Relaxed structures from a DFT study of interstitial H in amorphous In-Ga-Zn oxide (In:Ga:Zn = 1:1:2)

They can include metastable forms and reference structures, such as a clean host or a free molecule. Learned potentials proposed many of the starting structures, and made any amorphous part.

A periodic cell (Ga18HIn18O90Zn36, charge -1), relaxed in HSE06:
163
Lattice="12.801 0 0 0 12.801 0 0 0 12.801" pbc="T T T"
O 1.885 3.56 0.136
O 10.546 6.261 0.05
O 3.515 0.456 0.234
In 4.113 8.522 0.248
Zn 1.377 7.322 0.268
O 8.724 11.559 0.413
O 8.684 1.914 0.642
O 6.051 2.469 0.591
Zn 3.434 4.698 0.561
O 10.506 8.902 0.648
O 5.401 10.28 0.578
Zn 0.406 2.544 0.925
O 7.543 4.892 0.876
O 2.173 9.153 0.901
Zn 11.702 5.218 1.206
O 11.012 0.258 1.337
Zn 5.095 0.961 1.254
Ga 7.556 3.156 1.501
O 11.61 3.399 1.473
O 7.752 7.737 1.541
O 0.155 11.046 1.477
O 0.374 6.407 1.573
Zn 9.634 7.375 1.558
Ga 2.577 0.595 1.826
Zn 11.369 9.912 1.944
O 0.84 0.988 1.998
In 10.251 1.997 2.123
O 4.658 4.833 2.133
In 6.349 6.219 2.071
O 4.978 7.95 2.178
Zn 6.306 9.726 2.183
Zn 8.959 11.729 2.293
O 3.684 1.908 2.528
O 2.984 11.698 2.506
Ga 12.336 12.56 2.624
O 8.88 3.36 2.826
In 1.643 10.095 2.774
O 5.716 12.776 2.847
O 10.684 6.33 2.871
O 7.928 10.231 3.019
Ga 12.435 7.028 3.123
O 12.586 8.882 3.152
Ga 4.443 3.372 3.258
O 10.734 11.281 3.28
O 8.5 0.488 3.472
O 6.235 2.794 3.71
Ga 4.375 11.793 3.702
O 11.396 1.106 3.816
O 7.498 5.621 3.844
Ga 4.311 8.489 3.845
O 5.168 10.135 3.919
Ga 6.768 0.98 3.987
In 9.66 4.851 4.048
O 0.575 11.616 4.056
O 2.531 8.751 4.158
O 11.612 3.954 4.61
O 0.408 6.397 4.632
Ga 8.451 9.735 4.62
O 10.163 8.984 4.746
O 3.607 3.974 4.838
In 11.953 10.17 4.784
Ga 12.301 2.29 4.911
In 9.967 12.712 4.915
O 4.988 7.265 4.957
O 1.285 1.829 5.075
Zn 6.997 3.99 5.105
Zn 6.798 6.757 5.217
O 3.502 12.383 5.19
Zn 1.603 12.65 5.426
O 6.256 0.594 5.721
Zn 4.281 5.602 5.708
H 5.818 10.664 5.692
O 8.793 3.724 5.783
O 10.158 6.153 5.792
In 1.526 7.695 5.754
O 7.84 8.301 5.762
Ga 2.438 2.997 5.915
O 8.621 11.037 5.908
In 12.258 5.248 6.127
Ga 9.695 7.849 6.082
O 0.242 9.206 6.228
O 11.268 11.588 6.156
O 8.948 0.678 6.509
O 6.134 5.266 6.465
Zn 4.461 0.391 6.623
O 11.607 1.817 6.56
O 6.139 10.806 6.601
Ga 7.435 12.376 6.746
O 2.961 6.55 6.778
Zn 9.715 2.369 6.936
O 1.207 3.972 6.943
O 3.613 2.142 7.091
Zn 9.369 4.97 7.164
Zn 6.702 9.091 7.301
Zn 9.992 10.551 7.268
O 0.297 6.662 7.445
O 1.083 12.29 7.41
Zn 11.924 0.058 7.495
Zn 0.888 10.405 7.563
O 11.162 4.379 7.74
O 10.123 8.583 7.703
Zn 12.612 2.875 7.99
Zn 3.572 7.847 8.057
Zn 1.777 5.518 8.216
O 2.514 9.598 8.238
Zn 6.559 5.979 8.253
Zn 11.992 7.921 8.348
O 5.013 9.086 8.334
In 4.158 11.072 8.345
O 7.412 12.454 8.599
O 8.384 5.408 8.692
O 7.274 7.893 8.675
O 10.478 11.602 8.808
O 9.482 2.173 8.9
O 12.378 1.108 9.093
In 3.761 2.539 9.067
O 12.676 9.592 9.148
Zn 9.157 0.236 9.217
Zn 1.184 0.022 9.393
O 2.447 6.931 9.523
Zn 8.531 3.67 9.62
Zn 11.386 5.078 9.608
In 9.096 7.571 9.565
O 2.757 4.265 9.672
O 5.171 6.285 9.675
O 12.743 3.713 9.84
Zn 6.129 0.255 9.881
O 11.096 6.922 9.857
Ga 11.271 10.45 9.991
O 5.443 2.07 10.119
In 1.862 8.917 10.132
O 2.475 1.315 10.171
In 5.637 8.392 10.218
In 11.122 2.218 10.435
O 4.844 11.64 10.494
Ga 3.523 5.779 10.638
O 10.037 9.219 10.67
O 10.142 4.045 10.836
O 1.709 11.343 10.803
O 3.745 9.014 11.043
O 9.832 0.587 11.144
In 1.415 2.948 11.059
O 7.311 4.004 11.084
O 7.055 9.648 11.197
Zn 6.279 5.732 11.331
O 8.143 6.801 11.277
Zn 3.263 12.489 11.331
Ga 5.822 3.044 11.653
O 4.637 4.467 11.73
Zn 11.285 7.785 11.746
O 0.421 8.441 11.697
O 11.683 11.117 11.665
O 6.827 12.799 11.757
O 12.596 1.718 11.908
Ga 6.075 11.072 11.87
In 8.984 5.102 12.164
O 5.681 7.353 12.241
Zn 11.531 0.127 12.317
Zn 9.687 10.245 12.292
Ga 8.49 0.409 12.415
O 2.953 6.413 12.367
In 0.773 10.423 12.436
Zn 7.434 8.223 12.521
